Relaxed point defects in Mn2AlSc3O8 (P213)

Each is one defect in a periodic cell, named by the atoms that it adds and removes. Nearby atoms may have rearranged, and its site needn't be the most stable one. Unless it was free, the lattice is the bulk crystal's, which may come from another functional.

One O vacancy (Al8Mn16O63Sc24), relaxed in r2SCAN+U:
111
Lattice="-8.6762 -8.6762 0 0 8.6762 8.6762 -8.6762 0 -8.6762" pbc="T T T"
Al -15.142 -6.468 -6.48
Al -10.891 -2.135 -6.539
Sc -11.86 -5.388 -5.45
O -11.945 -3.237 -5.511
Sc -9.738 1.105 -5.512
O -14.077 -5.418 -5.375
Sc -14.143 -3.207 -5.359
O -9.86 -1.078 -5.445
Mn -7.608 -1.089 -5.424
O -7.571 1.183 -5.429
Mn -8.636 4.285 -4.286
O -11.91 -5.53 -3.256
Mn -11.936 -3.261 -3.252
Sc -9.793 -1.151 -3.284
Sc -7.533 1.028 -3.285
O -9.728 1.059 -3.284
O -14.201 -3.292 -3.207
O -9.81 -3.17 -3.155
O -11.835 -1.135 -3.166
O -7.6 -1.1 -3.156
O -5.529 1.139 -3.156
Sc -14.042 -5.496 -3.144
O -7.459 3.076 -3.08
Al -10.806 -6.552 -2.199
Al -10.8 2.131 -2.205
Al -15.214 -2.201 -2.131
Al -6.545 -2.205 -2.129
O -9.748 -5.442 -1.182
O -9.878 -1.204 -1.21
Sc -3.308 -1.08 -1.168
O -9.746 3.232 -1.178
Sc -9.822 -3.282 -1.105
O -7.615 -3.28 -1.058
O -11.846 -3.159 -1.128
O -14.116 -1.181 -1.074
O -5.445 -1.189 -1.066
Sc -11.954 -1.109 -1.142
Mn -14.087 1.08 -1.08
O -11.829 1.078 -1.111
O -3.154 1.073 -1.111
O -5.546 3.154 -1.128
Sc -9.853 5.395 -1.102
O -7.619 5.403 -1.056
Sc -7.562 -5.491 -1.04
Mn -5.675 1.01 -1.013
Sc -7.577 3.234 -1.036
Mn -8.556 0.107 -0.167
Mn -4.377 -4.297 0.044
Mn -4.388 4.375 0.034
Sc -11.88 1.146 1.035
Sc -3.24 1.171 1.009
Mn -9.753 -5.413 1.079
O -7.491 -5.409 1.107
O -9.785 -3.163 1.079
O -7.513 -1.162 1.115
O -11.96 -1.06 1.063
Sc -5.477 -1.062 1.14
O -3.282 -1.058 1.061
Sc -14.168 -1.037 1.113
O -9.828 1.11 1.141
Mn -9.752 3.246 1.08
O -7.499 3.264 1.105
O -9.79 5.518 1.081
O -7.517 7.502 1.133
Sc -7.641 -3.207 1.151
O -5.567 -3.122 1.243
O -14.083 1.11 1.177
O -5.411 1.101 1.192
O -1.186 1.139 1.153
O -11.876 3.169 1.178
O -3.205 3.185 1.175
Sc -7.641 5.46 1.163
O -5.57 5.566 1.226
Al -10.877 -2.131 2.13
Al -6.473 2.205 2.206
O -11.781 1.217 3.108
O -3.119 1.228 3.101
O -7.509 -3.209 3.179
O -5.476 -1.181 3.18
O -9.851 -1.081 3.231
Mn -7.602 -1.078 3.245
Sc -9.708 1.102 3.168
O -9.839 3.153 3.201
O -1.164 3.156 3.205
Sc -3.184 3.297 3.222
O -3.263 5.45 3.157
O -7.502 5.471 3.178
O -5.481 7.517 3.163
O -7.564 1.18 3.263
O -5.399 3.282 3.277
Sc -5.449 5.495 3.297
Mn -12.979 0.046 4.303
Mn -4.294 0.04 4.298
Mn -8.641 4.293 4.384
Sc -9.786 -1.157 5.378
O -9.73 1.056 5.394
O -3.224 3.157 5.414
O -5.521 5.418 5.446
Mn -3.259 5.419 5.419
O -7.596 -1.111 5.518
Sc -7.521 1.041 5.452
O -5.499 1.178 5.472
Sc -5.378 3.224 5.493
O -1.133 5.498 5.523
O -3.159 7.542 5.493
O -7.447 3.111 5.565
O -1.232 7.454 7.448
O -7.537 1.164 7.499
O -5.512 3.206 7.512
O -3.185 5.527 7.542
Mn -0.045 8.64 8.63
